Relaxed surfaces of Mg2Rh3Zn (Cmmm)

Miller indices refer to the conventional cell with roughly a = 4.3 Å, b = 12.9 Å, c = 3.0 Å. A slab's termination, or an adsorbate's site, needn't be the most stable one. Unless it was free, the lattice is the bulk crystal's, which may come from another functional.

A (010) slab (4 Mg, 6 Rh and 2 Zn atoms), relaxed in r2SCAN:
12
Lattice="3.0701 0 0 0 4.2979 0 0 0 25.1282" pbc="T T F"
Mg 0 0 7.01
Rh 1.535 2.149 7.413
Rh 1.535 0 9.251
Zn 0 2.149 9.428
Mg 0 0 11.436
Rh 1.535 2.149 11.488
Rh 1.535 0 13.64
Mg 0 2.149 13.692
Zn 0 0 15.7
Rh 1.535 2.149 15.877
Rh 1.535 0 17.715
Mg 0 2.149 18.119

A (131) slab (10 Mg, 15 Rh and 5 Zn atoms), relaxed in r2SCAN:
30
Lattice="5.2818 0 0 0.0359 7.4676 0 0 0 23.0508" pbc="T T F"
Mg 5.102 3.68 7.047
Mg 1.814 1.232 7.083
Rh 4.446 1.089 7.266
Rh 2.475 3.847 7.307
Zn 3.539 6.182 7.276
Rh 0.888 6.156 7.352
Rh 0.834 2.533 9.325
Mg 3.474 2.465 9.332
Rh 2.629 7.411 9.342
Rh 4.419 4.931 9.373
Zn 1.771 4.957 9.436
Mg 5.282 7.454 9.43
Mg 1.696 1.226 11.51
Rh 4.335 1.281 11.534
Rh 2.605 3.707 11.525
Zn 5.246 3.707 11.525
Rh 0.875 6.132 11.516
Mg 3.514 6.188 11.54
Zn 3.439 2.456 13.615
Mg 5.246 7.427 13.62
Rh 2.581 0.003 13.709
Rh 0.791 2.483 13.678
Mg 1.736 4.949 13.719
Rh 4.376 4.88 13.726
Rh 4.322 1.257 15.698
Rh 2.735 3.566 15.744
Zn 1.671 1.231 15.775
Rh 0.764 6.325 15.784
Mg 0.108 3.733 16.003
Mg 3.396 6.181 15.968

A (100) slab (10 Mg, 15 Rh and 5 Zn atoms), relaxed in r2SCAN:
30
Lattice="3.0701 0 0 0 12.9185 0 0 0 22.9358" pbc="T T F"
Mg 0 4.272 7.044
Mg 0 8.646 7.044
Rh 1.535 2.049 7.225
Rh 1.535 10.87 7.225
Zn 0 0 7.253
Rh 1.535 6.459 7.35
Mg 0 2.177 9.326
Rh 1.535 4.362 9.266
Rh 1.535 8.557 9.266
Mg 0 10.742 9.326
Rh 1.535 0 9.374
Zn 0 6.459 9.388
Zn 0 0 11.468
Rh 1.535 2.091 11.468
Mg 0 4.292 11.468
Rh 1.535 6.459 11.468
Mg 0 8.627 11.468
Rh 1.535 10.828 11.468
Zn 0 6.459 13.547
Rh 1.535 0 13.562
Mg 0 2.177 13.609
Mg 0 10.742 13.609
Rh 1.535 4.362 13.67
Rh 1.535 8.557 13.67
Rh 1.535 6.459 15.586
Zn 0 0 15.683
Rh 1.535 2.049 15.71
Rh 1.535 10.87 15.71
Mg 0 4.272 15.892
Mg 0 8.646 15.892

A (110) slab (16 Mg, 24 Rh and 8 Zn atoms), relaxed in r2SCAN:
48
Lattice="3.0701 0 0 0 13.6147 0 0 0 30.6525" pbc="T T F"
Rh 1.535 0.804 7.497
Mg 0 12.212 7.728
Mg 0 5.289 7.845
Rh 1.535 3.25 8.507
Rh 1.535 10.161 8.602
Zn 0 8.187 9.223
Zn 0 1.364 9.425
Rh 1.535 6.212 9.736
Rh 1.535 12.936 9.804
Mg 0 4.09 10.521
Mg 0 10.884 10.58
Rh 1.535 8.821 11.251
Rh 1.535 2.058 11.356
Mg 0 6.759 11.886
Mg 0 13.561 11.911
Rh 1.535 4.679 12.623
Rh 1.535 11.495 12.644
Zn 0 9.505 13.275
Zn 0 2.728 13.356
Rh 1.535 0.721 13.929
Rh 1.535 7.527 13.918
Mg 0 5.455 14.647
Mg 0 12.253 14.658
Rh 1.535 10.18 15.297
Rh 1.535 3.411 15.356
Mg 0 1.338 15.995
Mg 0 8.136 16.005
Rh 1.535 6.064 16.734
Rh 1.535 12.871 16.723
Zn 0 10.863 17.297
Zn 0 4.086 17.377
Rh 1.535 2.096 18.008
Rh 1.535 8.912 18.029
Mg 0 0.03 18.741
Mg 0 6.833 18.767
Rh 1.535 11.533 19.296
Rh 1.535 4.77 19.401
Mg 0 2.707 20.072
Mg 0 9.502 20.132
Rh 1.535 0.655 20.849
Rh 1.535 7.379 20.916
Zn 0 12.227 21.228
Zn 0 5.405 21.43
Rh 1.535 3.43 22.051
Rh 1.535 10.341 22.145
Mg 0 8.303 22.807
Mg 0 1.379 22.925
Rh 1.535 12.787 23.155

A (010) slab (4 Mg, 6 Rh and 2 Zn atoms), relaxed in RPBE:
12
Lattice="3.1291 0 0 0 4.3886 0 0 0 25.3508" pbc="T T F"
Mg 0 0 7.023
Rh 1.565 2.194 7.417
Rh 1.565 0 9.289
Zn 0 2.194 9.478
Mg 0 0 11.523
Rh 1.565 2.194 11.582
Rh 1.565 0 13.768
Mg 0 2.194 13.828
Zn 0 0 15.873
Rh 1.565 2.194 16.062
Rh 1.565 0 17.933
Mg 0 2.194 18.328

A (010) slab with O added as an adsorbate (16 Mg, 1 O, 24 Rh and 8 Zn atoms), relaxed in RPBE with the first 24 atoms held:
49
Lattice="6.2583 4.3886 0 -6.2583 4.3886 0 0 0 25.3508" pbc="T T F"
Mg 0 0 5.773
Mg -3.129 4.389 5.773
Mg 0 4.389 5.773
Mg 3.129 4.389 5.773
Rh -1.565 2.194 6.167
Rh 1.565 2.194 6.167
Rh -1.565 6.583 6.167
Rh 1.565 6.583 6.167
Rh -4.694 4.389 8.039
Rh -1.565 4.389 8.039
Rh 1.565 4.389 8.039
Rh 4.694 4.389 8.039
Zn -3.129 2.194 8.228
Zn 0 2.194 8.228
Zn 3.129 2.194 8.228
Zn 0 6.583 8.228
Mg 0 0 10.273
Rh -1.565 2.194 10.332
Rh 1.565 2.194 10.332
Mg -3.129 4.389 10.273
Mg 0 4.389 10.273
Mg 3.129 4.389 10.273
Rh -1.565 6.583 10.332
Rh 1.565 6.583 10.332
Rh -4.701 4.377 12.503
Rh -1.558 4.377 12.503
Rh 1.577 4.377 12.534
Rh 4.681 4.377 12.534
Mg -0.003 2.183 12.585
Mg -3.129 6.568 12.572
Mg 0.003 6.572 12.585
Mg 3.129 6.574 12.579
Zn -3.129 4.376 14.586
Zn -0.004 4.369 14.604
Zn 0.004 8.758 14.604
Zn 3.129 4.375 14.66
Rh 1.577 2.139 14.813
Rh -1.588 2.209 14.83
Rh -1.577 6.528 14.813
Rh 1.588 6.598 14.83
Rh -4.666 4.387 16.741
Rh -1.593 4.387 16.741
Rh 1.491 4.392 16.669
Rh 4.767 4.392 16.669
Mg 0.017 2.189 17.054
Mg 3.129 2.306 17.104
Mg -0.017 6.577 17.054
Mg 3.129 6.462 17.214
O -3.129 4.024 17.953

A (010) slab with O added as an adsorbate (16 Mg, 1 O, 24 Rh and 8 Zn atoms), relaxed in RPBE with the first 24 atoms held:
49
Lattice="6.2583 4.3886 0 -6.2583 4.3886 0 0 0 25.3508" pbc="T T F"
Mg 0 0 5.773
Mg -3.129 4.389 5.773
Mg 0 4.389 5.773
Mg 3.129 4.389 5.773
Rh -1.565 2.194 6.167
Rh 1.565 2.194 6.167
Rh -1.565 6.583 6.167
Rh 1.565 6.583 6.167
Rh -4.694 4.389 8.039
Rh -1.565 4.389 8.039
Rh 1.565 4.389 8.039
Rh 4.694 4.389 8.039
Zn -3.129 2.194 8.228
Zn 0 2.194 8.228
Zn 3.129 2.194 8.228
Zn 0 6.583 8.228
Mg 0 0 10.273
Rh -1.565 2.194 10.332
Rh 1.565 2.194 10.332
Mg -3.129 4.389 10.273
Mg 0 4.389 10.273
Mg 3.129 4.389 10.273
Rh -1.565 6.583 10.332
Rh 1.565 6.583 10.332
Rh -4.71 4.394 12.519
Rh -1.565 4.384 12.495
Rh 1.58 4.394 12.519
Rh 4.694 4.39 12.538
Mg -3.132 2.198 12.586
Mg 0.003 2.198 12.586
Mg 3.124 2.197 12.59
Mg 0.005 6.585 12.59
Zn -3.131 4.407 14.57
Zn 0.001 4.407 14.57
Zn 3.147 4.396 14.646
Zn 6.24 4.396 14.646
Rh -1.565 2.221 14.821
Rh -1.565 6.603 14.846
Rh 1.542 2.225 14.86
Rh 1.587 6.614 14.86
Rh -4.605 4.449 16.639
Rh 1.476 4.449 16.639
Rh -1.565 4.518 16.607
Rh 4.694 4.46 16.735
Mg 3.122 2.306 17.098
Mg 0.007 6.694 17.098
Mg -3.144 2.272 17.28
Mg 0.015 2.272 17.28
O -1.565 1.489 18.156

A (010) slab with CO added as an adsorbate (1 C, 16 Mg, 1 O, 24 Rh and 8 Zn atoms), relaxed in RPBE with the first 24 atoms held:
50
Lattice="6.2583 4.3886 0 -6.2583 4.3886 0 0 0 25.3508" pbc="T T F"
Mg 0 0 5.773
Mg -3.129 4.389 5.773
Mg 0 4.389 5.773
Mg 3.129 4.389 5.773
Rh -1.565 2.194 6.167
Rh 1.565 2.194 6.167
Rh -1.565 6.583 6.167
Rh 1.565 6.583 6.167
Rh -4.694 4.389 8.039
Rh -1.565 4.389 8.039
Rh 1.565 4.389 8.039
Rh 4.694 4.389 8.039
Zn -3.129 2.194 8.228
Zn 0 2.194 8.228
Zn 3.129 2.194 8.228
Zn 0 6.583 8.228
Mg 0 0 10.273
Rh -1.565 2.194 10.332
Rh 1.565 2.194 10.332
Mg -3.129 4.389 10.273
Mg 0 4.389 10.273
Mg 3.129 4.389 10.273
Rh -1.565 6.583 10.332
Rh 1.565 6.583 10.332
Rh -4.692 4.389 12.535
Rh -1.55 4.389 12.524
Rh 1.55 4.389 12.524
Rh 4.692 4.389 12.535
Mg -3.129 2.194 12.563
Mg 0 2.19 12.58
Mg 3.129 2.194 12.563
Mg 0 6.588 12.58
Zn -3.069 4.389 14.618
Zn 3.069 4.389 14.618
Zn 0 0 14.651
Zn 0 4.389 14.661
Rh -1.579 2.189 14.794
Rh 1.579 2.189 14.794
Rh -1.579 6.588 14.794
Rh 1.579 6.588 14.794
Rh -4.565 4.389 16.653
Rh 4.565 4.389 16.653
Rh -1.461 4.389 16.854
Rh 1.461 4.389 16.854
Mg 0 2.048 17.021
Mg 0 6.729 17.021
Mg -3.129 2.194 17.092
Mg 3.129 2.194 17.092
C 0 4.389 18.225
O 0 4.389 19.429

A (010) slab with CO added as an adsorbate (1 C, 16 Mg, 1 O, 24 Rh and 8 Zn atoms), relaxed in RPBE with the first 24 atoms held:
50
Lattice="6.2583 4.3886 0 -6.2583 4.3886 0 0 0 25.3508" pbc="T T F"
Mg 0 0 5.773
Mg -3.129 4.389 5.773
Mg 0 4.389 5.773
Mg 3.129 4.389 5.773
Rh -1.565 2.194 6.167
Rh 1.565 2.194 6.167
Rh -1.565 6.583 6.167
Rh 1.565 6.583 6.167
Rh -4.694 4.389 8.039
Rh -1.565 4.389 8.039
Rh 1.565 4.389 8.039
Rh 4.694 4.389 8.039
Zn -3.129 2.194 8.228
Zn 0 2.194 8.228
Zn 3.129 2.194 8.228
Zn 0 6.583 8.228
Mg 0 0 10.273
Rh -1.565 2.194 10.332
Rh 1.565 2.194 10.332
Mg -3.129 4.389 10.273
Mg 0 4.389 10.273
Mg 3.129 4.389 10.273
Rh -1.565 6.583 10.332
Rh 1.565 6.583 10.332
Rh -1.572 4.389 12.526
Rh 1.565 4.389 12.502
Rh 4.701 4.389 12.526
Mg -3.127 2.197 12.573
Mg -0.002 2.192 12.573
Rh -4.694 4.389 12.561
Mg -3.127 6.581 12.573
Mg -0.002 6.585 12.573
Zn 0.002 4.389 14.601
Zn 3.127 4.389 14.601
Zn 0 0 14.682
Zn -3.129 4.389 14.682
Rh -1.564 2.194 14.803
Rh 1.565 2.168 14.797
Rh -1.564 6.583 14.803
Rh 1.565 6.61 14.797
Rh 1.565 4.388 16.644
Rh -1.467 4.388 16.695
Rh 4.597 4.388 16.695
Rh -4.693 4.388 16.932
Mg -3.127 2.226 17.064
Mg -0.002 2.161 17.064
Mg -3.127 6.55 17.064
Mg -0.002 6.615 17.065
C -4.692 4.389 18.776
O -4.691 4.389 19.949

A (131) slab (8 Mg, 12 Rh and 4 Zn atoms), relaxed in RPBE:
24
Lattice="5.3899 0 0 0.03 7.6185 0 0 0 21.0214" pbc="T T F"
Mg 1.955 1.288 7.021
Mg 5.18 3.768 7.007
Zn 3.645 6.34 7.195
Rh 4.646 1.1 7.302
Rh 2.503 3.994 7.388
Rh 0.938 6.304 7.381
Rh 0.884 2.571 9.257
Rh 2.702 7.553 9.331
Mg 3.582 2.502 9.404
Rh 4.45 5.046 9.367
Mg 5.405 7.576 9.537
Zn 1.742 5.092 9.575
Zn 0.014 3.755 11.446
Mg 1.742 1.271 11.485
Mg 3.565 6.345 11.617
Rh 4.445 1.293 11.69
Rh 2.696 3.8 11.654
Rh 0.873 6.275 11.764
Rh 0.819 2.543 13.64
Rh 4.644 4.853 13.634
Rh 2.471 0.128 13.72
Zn 3.502 2.507 13.827
Mg 1.966 5.079 14.014
Mg 5.192 7.558 14
